Relaxed structures from a DFT study of an O vacancy holding one H in amorphous In-Ga-Zn oxide (In:Ga:Zn = 4:2:3)

They can include metastable forms and reference structures, such as a clean host or a free molecule. Learned potentials proposed many of the starting structures, and made any amorphous part.

A periodic cell (Ga16HIn32O95Zn24, charge +1), relaxed in HSE06:
168
Lattice="12.9054 0 0 0 12.9054 0 0 0 12.9054" pbc="T T T"
O 11.153 8.919 0.038
O 9.489 1.633 0.077
O 11.119 4.11 0.108
Ga 11.343 5.936 0.09
O 11.793 11.958 0.075
O 0.218 6.559 0.427
O 8.604 10.488 0.362
O 2.546 4.283 0.605
In 9.04 8.353 0.739
In 0.269 8.724 0.724
In 11.31 0.944 0.843
In 6.396 10.439 0.79
O 6.644 1.044 0.857
O 5.201 6.243 0.952
O 0.54 1.304 1.059
Zn 6.255 2.952 1.132
O 6.989 8.385 1.133
O 9.993 6.542 1.176
Ga 3.126 0.012 1.304
O 3.46 1.827 1.314
O 2.305 8.954 1.285
In 10.678 10.687 1.312
O 4.601 11.824 1.415
Zn 8.376 0.593 1.482
Zn 1.644 2.867 1.532
O 7.973 3.844 1.509
Zn 3.908 5.035 1.874
O 9.957 12.504 2.031
O 12.592 10.145 2.135
In 6.379 6.969 2.495
O 5.247 3.787 2.613
Zn 0.823 6.121 2.604
O 9.67 9.216 2.613
O 6.906 11.198 2.703
O 12.055 5.318 2.781
O 2.716 6.161 2.907
O 11.514 1.699 3.008
Zn 2.472 8.3 3.037
O 2.328 12.753 2.976
Zn 4.238 2.158 3.139
Ga 8.489 3.284 3.112
Ga 5.361 12.103 3.08
In 0.557 0.879 3.325
In 10.197 6.227 3.254
O 8.582 1.434 3.376
O 1.166 2.99 3.423
O 8.151 6.509 3.497
O 0.579 7.865 3.586
In 11.968 3.573 3.833
In 8.145 9.886 3.779
O 5.502 0.829 3.864
Ga 12.859 10.342 3.891
In 10.23 0.161 4.003
O 9.882 4.147 3.968
O 6.366 8.638 3.98
O 12.235 12.121 4.099
O 4.223 11.216 4.231
O 5.489 5.996 4.372
O 7.299 3.4 4.589
Zn 7.117 1.379 4.68
Ga 5.53 4.131 4.675
Zn 3.542 6.374 4.726
Ga 2.638 12.11 4.715
O 3.902 3.172 4.788
O 3.334 8.318 4.769
O 9.027 11.467 4.951
Ga 12.543 7.753 5.146
O 11.765 9.435 5.062
O 1.406 10.705 5.128
O 11.091 6.607 5.22
In 4.955 9.544 5.181
O 1.427 0.703 5.331
In 7.222 7.108 5.282
In 1.989 3.55 5.45
O 12.826 3.694 5.726
Zn 8.876 4.055 5.704
O 8.503 8.767 5.78
O 10.897 0.667 5.908
O 2.493 5.512 6.068
In 10.139 10.053 6.243
In 12.656 12.409 6.203
O 8.346 5.736 6.459
O 6.257 10.697 6.468
Zn 7.797 11.998 6.507
O 7.946 1.087 6.597
O 5.842 4.073 6.62
In 2.395 9.308 6.635
O 3.326 12.358 6.567
O 0.753 7.832 6.681
O 10.024 3.178 6.945
In 10.026 6.731 7.042
H 2.53 11.992 6.976
O 6.258 7.576 7.11
Ga 9.815 1.384 7.167
Zn 2.206 1.145 7.36
O 11.565 11.063 7.428
Zn 6.96 2.56 7.52
Ga 1.701 6.362 7.486
Zn 4.644 11.168 7.508
O 2.544 3.038 7.588
In 11.926 3.832 7.553
O 10.59 8.501 7.676
In 7.337 9.29 7.695
O 8.745 10.856 7.788
Zn 4.369 3.604 7.858
O 0.766 12.827 7.927
In 6.707 5.63 7.963
O 0.594 5.192 8.39
In 12.314 9.277 8.446
O 10.872 5.47 8.535
O 1.385 9.926 8.527
O 2.84 7.183 8.687
O 10.399 0.729 8.781
O 5.485 2.129 8.752
O 7.787 3.878 8.775
O 12.721 2.575 8.955
Zn 10.237 11.529 8.957
O 2.971 0.589 9.124
O 5.342 11.883 9.11
O 5.21 4.867 9.203
O 8.155 6.703 9.18
Zn 12.38 0.716 9.274
Ga 4.722 0.643 9.545
In 1.965 11.745 9.5
In 1.584 3.367 9.59
Ga 12.292 5.982 9.758
O 0.043 7.68 9.767
O 6.887 9.437 9.799
In 9.248 5.017 9.968
Zn 3.952 6.09 9.99
O 11.222 10 10.102
In 1.99 8.528 10.158
In 6.495 3.328 10.382
O 10.21 3.246 10.489
Ga 7.34 7.732 10.486
O 3.234 10.332 10.486
Zn 5.234 10.539 10.588
O 0.388 12.444 10.62
O 2.941 4.452 10.707
O 9.485 12.085 10.661
In 9.548 1.231 10.825
O 7.467 1.512 10.851
O 0.13 4.651 10.957
O 10.894 6.344 11.142
Zn 10.783 8.352 11.064
O 5.872 6.906 11.166
In 8.324 10.576 11.212
O 4.754 1.081 11.355
O 1.789 2.104 11.398
Ga 11.78 3.332 11.454
O 2.966 7.159 11.525
O 8.753 8.428 11.457
Zn 12.284 10.916 11.466
O 7.953 4.641 11.611
O 11.98 1.539 11.686
O 0.963 9.603 11.814
O 6.519 11.601 11.83
Ga 6.397 0.549 12.025
Ga 0.836 0.662 12.111
In 1.726 5.578 12.129
In 3.588 2.775 12.15
O 5.493 3.631 12.276
Zn 6.348 5.442 12.418
O 4.825 9.587 12.526
Zn 4.65 7.684 12.562
In 2.837 10.31 12.665
O 2.21 12.31 12.765
Zn 9.161 3.631 12.896

A periodic cell (Ga16HIn32O95Zn24, charge +1), relaxed in r2SCAN:
168
Lattice="12.9054 0 0 0 12.9054 0 0 0 12.9054" pbc="T T T"
Zn 9.224 3.623 0.001
O 11.181 4.087 0.028
O 9.491 1.622 0.079
Ga 11.362 5.922 0.068
O 11.146 8.854 0.078
O 8.611 10.474 0.354
O 0.204 6.56 0.502
O 2.54 4.262 0.638
In 0.291 8.748 0.727
In 11.34 0.941 0.79
In 9.015 8.312 0.762
In 6.391 10.454 0.799
O 6.653 1.051 0.902
O 0.588 1.306 1.013
O 5.184 6.224 1.002
O 9.95 6.451 1.136
O 6.942 8.396 1.142
Zn 6.255 2.94 1.19
In 10.641 10.683 1.24
O 2.314 9.037 1.346
Ga 3.139 12.861 1.325
O 3.459 1.791 1.364
O 4.693 11.883 1.374
Zn 8.385 0.541 1.502
O 7.986 3.849 1.506
Zn 1.665 2.853 1.577
Zn 3.883 5.043 1.918
O 9.988 12.501 2.038
O 12.57 10.254 2.064
In 6.314 7.017 2.549
O 5.235 3.802 2.648
Zn 0.813 6.146 2.584
O 9.658 9.183 2.608
O 7.011 11.277 2.679
O 12.081 5.272 2.846
O 2.709 6.241 2.89
O 11.558 1.658 2.983
Ga 5.461 12.186 3.031
O 2.289 12.562 2.956
Ga 8.47 3.257 3.116
Zn 2.443 8.393 3.103
Zn 4.235 2.157 3.167
In 10.138 6.142 3.208
In 0.6 0.772 3.256
O 8.581 1.414 3.395
O 1.204 2.845 3.485
O 8.097 6.483 3.5
O 0.5 7.91 3.512
In 8.171 9.913 3.802
Ga 12.775 10.341 3.826
O 5.535 0.871 3.897
In 11.978 3.509 3.876
In 10.257 0.166 4.021
O 9.88 4.091 3.977
O 6.35 8.692 4.017
O 4.312 11.215 4.089
O 12.291 12.158 4.185
O 5.445 6.019 4.418
O 7.294 3.41 4.609
Zn 7.145 1.379 4.74
Ga 5.527 4.146 4.702
Zn 3.524 6.416 4.725
Ga 2.681 11.811 4.71
O 3.925 3.137 4.839
O 3.329 8.368 4.867
O 11.582 9.465 4.926
Ga 12.326 7.769 4.984
O 1.352 10.489 4.964
O 9.028 11.515 4.987
O 10.936 6.581 5.164
In 7.215 7.149 5.3
In 4.963 9.655 5.261
O 1.783 0.392 5.489
In 1.999 3.507 5.46
Zn 8.867 4.08 5.713
O 12.826 3.48 5.796
O 2.266 5.524 5.847
O 8.511 8.794 5.809
O 10.937 0.691 5.938
In 10.14 10.106 6.295
In 12.712 12.436 6.29
O 8.318 5.747 6.474
In 2.098 9.168 6.542
O 3.497 10.741 6.528
O 6.286 10.753 6.543
O 7.957 1.119 6.63
O 5.826 4.112 6.649
O 0.341 7.788 6.599
Zn 7.804 12.036 6.558
O 10.003 3.203 6.967
In 9.995 6.778 7.055
O 6.239 7.64 7.122
Ga 9.83 1.398 7.187
Zn 2.303 1.105 7.267
Ga 1.492 6.392 7.26
Zn 7.003 2.624 7.535
O 11.64 11.056 7.463
O 2.577 3.009 7.641
In 11.904 3.823 7.603
In 7.37 9.325 7.745
Zn 4.753 11.477 7.705
O 10.494 8.548 7.775
O 8.785 10.916 7.838
Zn 4.388 3.625 7.916
O 2.685 7.607 7.896
O 0.725 0.193 8.013
In 6.691 5.681 7.976
O 0.637 5.189 8.351
O 1.345 9.956 8.433
O 3.44 0.117 8.499
O 10.912 5.521 8.54
In 12.317 9.19 8.491
O 10.419 0.759 8.807
O 5.521 2.177 8.769
O 7.812 3.922 8.79
Zn 10.316 11.546 8.996
O 12.642 2.739 9.198
O 8.155 6.732 9.191
O 5.75 11.94 9.23
O 5.235 4.878 9.257
In 1.956 11.75 9.305
Zn 12.366 0.828 9.424
Ga 4.904 0.635 9.547
In 1.631 3.52 9.582
H 4.24 7.791 9.637
O 0.274 7.646 9.719
Ga 12.352 6.031 9.765
In 2.317 8.465 9.907
O 6.906 9.422 9.851
In 9.278 5.059 9.983
O 11.255 9.991 10.134
Zn 4.242 6.221 10.226
In 6.53 3.388 10.423
O 3.28 10.418 10.365
O 10.182 3.246 10.487
Ga 7.347 7.715 10.539
Zn 5.267 10.536 10.603
O 0.491 12.438 10.592
O 9.514 12.09 10.673
In 9.497 1.237 10.824
O 3.014 4.572 10.753
O 7.417 1.518 10.875
O 0.191 4.725 10.973
O 10.94 6.39 11.121
Zn 10.761 8.386 11.106
O 1.917 2.048 11.224
In 8.321 10.587 11.198
O 4.708 1.057 11.34
Ga 11.838 3.326 11.313
O 5.974 6.84 11.345
Zn 12.402 10.907 11.449
O 8.768 8.405 11.492
O 12.056 1.533 11.637
O 7.999 4.645 11.655
O 2.933 7.25 11.68
O 0.976 9.592 11.788
O 6.535 11.617 11.877
Ga 6.361 0.552 12.071
Ga 0.932 0.67 12.066
In 3.602 2.814 12.161
In 1.743 5.65 12.19
O 5.521 3.624 12.336
O 4.823 9.598 12.485
Zn 6.459 5.402 12.602
In 2.814 10.279 12.573
Zn 4.667 7.698 12.651
O 2.254 12.314 12.744
O 11.754 11.958 12.895

A periodic cell (Ga16HIn32O95Zn24, charge +1), relaxed in HSE06:
168
Lattice="12.9054 0 0 0 12.9054 0 0 0 12.9054" pbc="T T T"
O 11.173 4.117 0.016
O 9.529 1.622 0.06
Ga 11.356 5.948 0.057
O 11.129 8.862 0.09
O 8.591 10.486 0.355
O 0.201 6.569 0.493
O 2.535 4.266 0.63
In 0.268 8.761 0.747
In 11.362 0.928 0.779
In 9.009 8.33 0.774
In 6.377 10.455 0.811
O 6.676 1.06 0.889
O 0.592 1.294 1.014
O 5.206 6.24 1.021
O 9.963 6.48 1.148
Zn 6.259 2.946 1.186
O 6.945 8.41 1.162
In 10.617 10.694 1.24
Ga 3.143 12.865 1.328
O 3.461 1.794 1.361
O 2.285 9.051 1.35
O 4.702 11.906 1.389
Zn 8.415 0.581 1.489
O 8.002 3.827 1.514
Zn 1.679 2.842 1.584
Zn 3.891 5.056 1.912
O 10.006 12.52 2.043
O 12.539 10.27 2.066
O 5.235 3.798 2.65
Zn 0.804 6.145 2.563
In 6.332 7.028 2.563
O 9.637 9.222 2.6
O 6.983 11.244 2.698
O 12.081 5.25 2.853
O 2.705 6.235 2.893
O 11.578 1.657 2.992
Ga 5.463 12.195 3.04
O 2.291 12.589 2.962
Ga 8.479 3.256 3.128
Zn 2.417 8.391 3.109
Zn 4.247 2.157 3.176
In 10.143 6.117 3.203
In 0.603 0.776 3.267
O 8.599 1.419 3.403
O 1.214 2.836 3.497
O 8.111 6.499 3.508
O 0.474 7.899 3.476
In 8.164 9.913 3.811
Ga 12.762 10.362 3.822
O 5.553 0.875 3.902
In 11.99 3.5 3.88
In 10.265 0.167 4.02
O 9.89 4.085 3.98
O 6.349 8.683 4.039
O 4.309 11.243 4.102
O 12.301 12.17 4.208
O 5.466 6.014 4.423
O 7.305 3.414 4.613
Zn 7.162 1.388 4.742
Ga 5.536 4.147 4.707
Zn 3.537 6.422 4.717
Ga 2.663 11.803 4.704
O 3.93 3.149 4.845
O 3.343 8.37 4.859
O 11.585 9.47 4.918
O 1.377 10.444 4.899
Ga 12.325 7.777 4.961
O 9.037 11.512 4.982
O 10.934 6.594 5.145
In 4.953 9.672 5.237
In 7.231 7.15 5.311
O 1.762 0.361 5.508
In 2.01 3.522 5.462
Zn 8.884 4.085 5.717
O 12.84 3.5 5.793
O 8.499 8.812 5.798
O 10.924 0.699 5.936
O 2.299 5.517 5.861
In 10.14 10.088 6.285
In 12.682 12.46 6.31
O 8.345 5.755 6.483
In 2.095 9.165 6.52
O 3.488 10.727 6.515
O 6.27 10.742 6.548
Zn 7.815 12.014 6.549
O 7.963 1.109 6.639
O 0.365 7.777 6.553
O 5.844 4.101 6.656
O 10.025 3.201 6.969
In 10.032 6.757 7.046
O 6.286 7.609 7.145
Ga 9.831 1.402 7.197
Ga 1.496 6.395 7.245
Zn 2.286 1.094 7.282
O 11.626 11.052 7.444
Zn 6.99 2.599 7.551
O 2.579 3.001 7.644
In 11.921 3.825 7.599
O 10.531 8.527 7.739
In 7.354 9.323 7.739
Zn 4.736 11.47 7.701
O 8.781 10.883 7.823
Zn 4.398 3.617 7.917
O 2.679 7.618 7.873
O 0.707 0.182 8.025
In 6.718 5.659 7.984
O 0.641 5.199 8.343
O 1.336 9.956 8.408
O 3.417 0.097 8.514
O 10.919 5.512 8.54
In 12.316 9.205 8.494
O 10.42 0.757 8.813
O 5.511 2.158 8.782
O 7.818 3.898 8.796
Zn 10.292 11.534 8.988
O 12.66 2.749 9.18
O 8.159 6.697 9.225
O 5.707 11.924 9.248
O 5.259 4.867 9.261
In 1.936 11.731 9.303
Zn 12.371 0.846 9.447
Ga 4.878 0.624 9.558
In 1.631 3.529 9.579
H 4.223 7.787 9.629
O 0.286 7.651 9.687
Ga 12.357 6.041 9.759
O 6.908 9.414 9.844
In 2.331 8.444 9.874
In 9.281 5.035 9.981
O 11.254 9.997 10.123
Zn 4.25 6.202 10.23
In 6.535 3.379 10.424
O 3.243 10.389 10.366
O 10.189 3.234 10.49
Ga 7.352 7.715 10.537
Zn 5.243 10.524 10.62
O 9.45 12.091 10.641
O 0.508 12.442 10.605
O 3.004 4.571 10.747
In 9.483 1.23 10.818
O 7.416 1.52 10.885
O 0.19 4.733 10.968
O 10.951 6.407 11.112
Zn 10.744 8.406 11.119
O 1.942 2.056 11.218
In 8.291 10.592 11.213
O 4.71 1.067 11.344
Ga 11.836 3.337 11.326
O 5.972 6.854 11.348
O 8.752 8.422 11.505
Zn 12.4 10.914 11.453
O 12.095 1.552 11.639
O 7.999 4.632 11.646
O 2.92 7.243 11.674
O 0.942 9.596 11.82
O 6.515 11.612 11.891
Ga 6.354 0.548 12.073
Ga 0.964 0.683 12.062
In 3.605 2.828 12.161
In 1.739 5.651 12.186
O 5.518 3.629 12.326
O 4.795 9.608 12.508
Zn 6.453 5.409 12.587
Zn 4.656 7.7 12.647
In 2.78 10.264 12.571
O 2.263 12.307 12.752
Zn 9.227 3.621 12.904
O 11.696 11.955 12.876
